Relaxed structures: BeCu2SiS4

In BeCu2SiS4, one Cu atom in 10 was replaced by Co, Cd or Pb. All runs used one cell of 40 atoms, in which the atoms and the lattice relaxed.

BeCu2SiS4 (I-42m), relaxed in r2SCAN+rVV10:
{"group": "I-42m", "cell": {"a": 4.99, "c": 10.559}, "sites": [["Be", "2a", 0, 0, 0], ["Cu", "4d", 0, 0.5, 0.25], ["S", "8i", 0.2488, 0.2488, 0.8839], ["Si", "2b", 0, 0, 0.5]]}

Co substituting for Cu in BeCu2SiS4 (I-42m), 1 in 10, spin-polarized, relaxed in r2SCAN:
{"group": "I-4", "cell": {"a": 11.185, "c": 10.6}, "sites": [["Be", "2b", 0, 0, 0.5], ["Be", "8g", 0.1003, 0.3003, 0.9997], ["Co", "2c", 0, 0.5, 0.25], ["Cu", "2d", 0, 0.5, 0.75], ["Cu", "8g", 0.0995, 0.7989, 0.2491], ["Cu", "8g", 0.1002, 0.8007, 0.7502], ["S", "8g", 0.0486, 0.6487, 0.1165], ["S", "8g", 0.0495, 0.1498, 0.3844], ["S", "8g", 0.0506, 0.1503, 0.8841], ["S", "8g", 0.0509, 0.6499, 0.6164], ["S", "8g", 0.2494, 0.2502, 0.1158], ["Si", "2a", 0, 0, 0], ["Si", "8g", 0.0997, 0.3004, 0.5006]]}

Co substituting for Cu in BeCu2SiS4 (I-42m), 1 in 10, spin-polarized, relaxed in PBEsol:
{"group": "I-4", "cell": {"a": 11.13, "c": 10.466}, "sites": [["Be", "2b", 0, 0, 0.5], ["Be", "8g", 0.1003, 0.3006, 0.0002], ["Co", "2c", 0, 0.5, 0.25], ["Cu", "2d", 0, 0.5, 0.75], ["Cu", "8g", 0.0994, 0.7976, 0.2485], ["Cu", "8g", 0.0999, 0.801, 0.7503], ["S", "8g", 0.0466, 0.6471, 0.1193], ["S", "8g", 0.0489, 0.1488, 0.3829], ["S", "8g", 0.0516, 0.1514, 0.8828], ["S", "8g", 0.0522, 0.6496, 0.6178], ["S", "8g", 0.2484, 0.2502, 0.1171], ["Si", "2a", 0, 0, 0], ["Si", "8g", 0.0995, 0.3009, 0.5002]]}

Co substituting for Cu in BeCu2SiS4 (I-42m), 1 in 10, spin-polarized, relaxed in r2SCAN+rVV10:
{"group": "I-4", "cell": {"a": 11.149, "c": 10.562}, "sites": [["Be", "2b", 0, 0, 0.5], ["Be", "8g", 0.1003, 0.3003, 0.9997], ["Co", "2c", 0, 0.5, 0.25], ["Cu", "2d", 0, 0.5, 0.75], ["Cu", "8g", 0.0995, 0.7988, 0.2491], ["Cu", "8g", 0.1002, 0.8007, 0.7501], ["S", "8g", 0.0483, 0.6487, 0.1167], ["S", "8g", 0.0494, 0.1496, 0.3842], ["S", "8g", 0.0507, 0.1505, 0.8838], ["S", "8g", 0.0512, 0.6499, 0.6167], ["S", "8g", 0.2491, 0.2503, 0.116], ["Si", "2a", 0, 0, 0], ["Si", "8g", 0.0996, 0.3004, 0.5006]]}

Co substituting for Cu in BeCu2SiS4 (I-42m), 1 in 10, spin-polarized, relaxed in HSE06:
{"group": "I-4", "cell": {"a": 11.171, "c": 10.774}, "sites": [["Be", "2b", 0, 0, 0.5], ["Be", "8g", 0.1001, 0.3001, 0.9996], ["Co", "2c", 0, 0.5, 0.25], ["Cu", "2d", 0, 0.5, 0.75], ["Cu", "8g", 0.0998, 0.7995, 0.2496], ["Cu", "8g", 0.1002, 0.8005, 0.75], ["S", "8g", 0.0492, 0.6496, 0.1136], ["S", "8g", 0.0497, 0.1499, 0.3867], ["S", "8g", 0.0503, 0.1502, 0.8864], ["S", "8g", 0.0506, 0.65, 0.614], ["S", "8g", 0.2495, 0.2502, 0.1135], ["Si", "2a", 0, 0, 0], ["Si", "8g", 0.0998, 0.3002, 0.5006]]}

Cd substituting for Cu in BeCu2SiS4 (I-42m), 1 in 10, relaxed in r2SCAN:
{"group": "I-4", "cell": {"a": 11.323, "c": 10.633}, "sites": [["Be", "2b", 0, 0, 0.5], ["Be", "8g", 0.103, 0.2975, 0.994], ["Cd", "2c", 0, 0.5, 0.25], ["Cu", "2d", 0, 0.5, 0.75], ["Cu", "8g", 0.0978, 0.8015, 0.2516], ["Cu", "8g", 0.1013, 0.8012, 0.7504], ["S", "8g", 0.0497, 0.1495, 0.882], ["S", "8g", 0.0503, 0.1486, 0.3859], ["S", "8g", 0.052, 0.6615, 0.1032], ["S", "8g", 0.0521, 0.6501, 0.6186], ["S", "8g", 0.246, 0.253, 0.1179], ["Si", "2a", 0, 0, 0], ["Si", "8g", 0.0998, 0.2952, 0.507]]}

Cd substituting for Cu in BeCu2SiS4 (I-42m), 1 in 10, relaxed in PBEsol:
{"group": "I-4", "cell": {"a": 11.281, "c": 10.492}, "sites": [["Be", "2b", 0, 0, 0.5], ["Be", "8g", 0.1032, 0.2974, 0.9937], ["Cd", "2c", 0, 0.5, 0.25], ["Cu", "2d", 0, 0.5, 0.75], ["Cu", "8g", 0.0978, 0.8013, 0.2517], ["Cu", "8g", 0.1013, 0.8011, 0.7504], ["S", "8g", 0.05, 0.1475, 0.3843], ["S", "8g", 0.0501, 0.1505, 0.8803], ["S", "8g", 0.0513, 0.6626, 0.1037], ["S", "8g", 0.0533, 0.6497, 0.6202], ["S", "8g", 0.2448, 0.2533, 0.1194], ["Si", "2a", 0, 0, 0], ["Si", "8g", 0.0997, 0.295, 0.5072]]}

Cd substituting for Cu in BeCu2SiS4 (I-42m), 1 in 10, relaxed in r2SCAN+rVV10:
{"group": "I-4", "cell": {"a": 11.283, "c": 10.596}, "sites": [["Be", "2b", 0, 0, 0.5], ["Be", "8g", 0.1031, 0.2975, 0.9939], ["Cd", "2c", 0, 0.5, 0.25], ["Cu", "2d", 0, 0.5, 0.75], ["Cu", "8g", 0.0976, 0.8013, 0.2515], ["Cu", "8g", 0.1014, 0.8013, 0.7504], ["S", "8g", 0.0498, 0.1496, 0.8817], ["S", "8g", 0.0503, 0.1484, 0.3857], ["S", "8g", 0.0518, 0.6616, 0.1033], ["S", "8g", 0.0522, 0.6501, 0.619], ["S", "8g", 0.2457, 0.2531, 0.1182], ["Si", "2a", 0, 0, 0], ["Si", "8g", 0.0998, 0.2952, 0.5071]]}

Cd substituting for Cu in BeCu2SiS4 (I-42m), 1 in 10, relaxed in HSE06:
{"group": "I-4", "cell": {"a": 11.296, "c": 10.802}, "sites": [["Be", "2b", 0, 0, 0.5], ["Be", "8g", 0.1033, 0.2978, 0.9951], ["Cd", "2c", 0, 0.5, 0.25], ["Cu", "2d", 0, 0.5, 0.75], ["Cu", "8g", 0.0982, 0.8023, 0.2515], ["Cu", "8g", 0.101, 0.801, 0.7503], ["S", "8g", 0.0497, 0.1494, 0.885], ["S", "8g", 0.0503, 0.1487, 0.3881], ["S", "8g", 0.0517, 0.6501, 0.6158], ["S", "8g", 0.0518, 0.6603, 0.1028], ["S", "8g", 0.2469, 0.2526, 0.1154], ["Si", "2a", 0, 0, 0], ["Si", "8g", 0.0996, 0.2956, 0.5059]]}

Pb substituting for Cu in BeCu2SiS4 (I-42m), 1 in 10, spin-polarized, relaxed in r2SCAN:
{"group": "I-4", "cell": {"a": 11.222, "c": 10.947}, "sites": [["Be", "2b", 0, 0, 0.5], ["Be", "8g", 0.1037, 0.2989, 0.9858], ["Cu", "2d", 0, 0.5, 0.75], ["Cu", "8g", 0.0871, 0.7919, 0.248], ["Cu", "8g", 0.1044, 0.8068, 0.7542], ["Pb", "2c", 0, 0.5, 0.25], ["S", "8g", 0.0495, 0.6546, 0.6252], ["S", "8g", 0.0522, 0.1444, 0.8781], ["S", "8g", 0.0522, 0.1522, 0.3911], ["S", "8g", 0.0564, 0.6687, 0.0805], ["S", "8g", 0.2381, 0.7395, 0.3775], ["Si", "2a", 0, 0, 0], ["Si", "8g", 0.1044, 0.2922, 0.5179]]}

Pb substituting for Cu in BeCu2SiS4 (I-42m), 1 in 10, spin-polarized, relaxed in PBEsol:
{"group": "I-4", "cell": {"a": 11.182, "c": 10.795}, "sites": [["Be", "2b", 0, 0, 0.5], ["Be", "8g", 0.1044, 0.2981, 0.9852], ["Cu", "2d", 0, 0.5, 0.75], ["Cu", "8g", 0.0873, 0.792, 0.2487], ["Cu", "8g", 0.1039, 0.8062, 0.7541], ["Pb", "2c", 0, 0.5, 0.25], ["S", "8g", 0.051, 0.6539, 0.6264], ["S", "8g", 0.0518, 0.1508, 0.3892], ["S", "8g", 0.0528, 0.1454, 0.8759], ["S", "8g", 0.0557, 0.6711, 0.0814], ["S", "8g", 0.2382, 0.2617, 0.1239], ["Si", "2a", 0, 0, 0], ["Si", "8g", 0.1042, 0.2918, 0.518]]}

Pb substituting for Cu in BeCu2SiS4 (I-42m), 1 in 10, spin-polarized, relaxed in r2SCAN+rVV10:
{"group": "I-4", "cell": {"a": 11.17, "c": 10.921}, "sites": [["Be", "2b", 0, 0, 0.5], ["Be", "8g", 0.1042, 0.2988, 0.9851], ["Cu", "2d", 0, 0.5, 0.75], ["Cu", "8g", 0.0861, 0.7906, 0.2478], ["Cu", "8g", 0.1044, 0.8074, 0.7546], ["Pb", "2c", 0, 0.5, 0.25], ["S", "8g", 0.0498, 0.6549, 0.626], ["S", "8g", 0.0522, 0.1521, 0.3911], ["S", "8g", 0.0528, 0.1442, 0.8774], ["S", "8g", 0.056, 0.6688, 0.0798], ["S", "8g", 0.2377, 0.7391, 0.3771], ["Si", "2a", 0, 0, 0], ["Si", "8g", 0.1044, 0.2921, 0.5184]]}
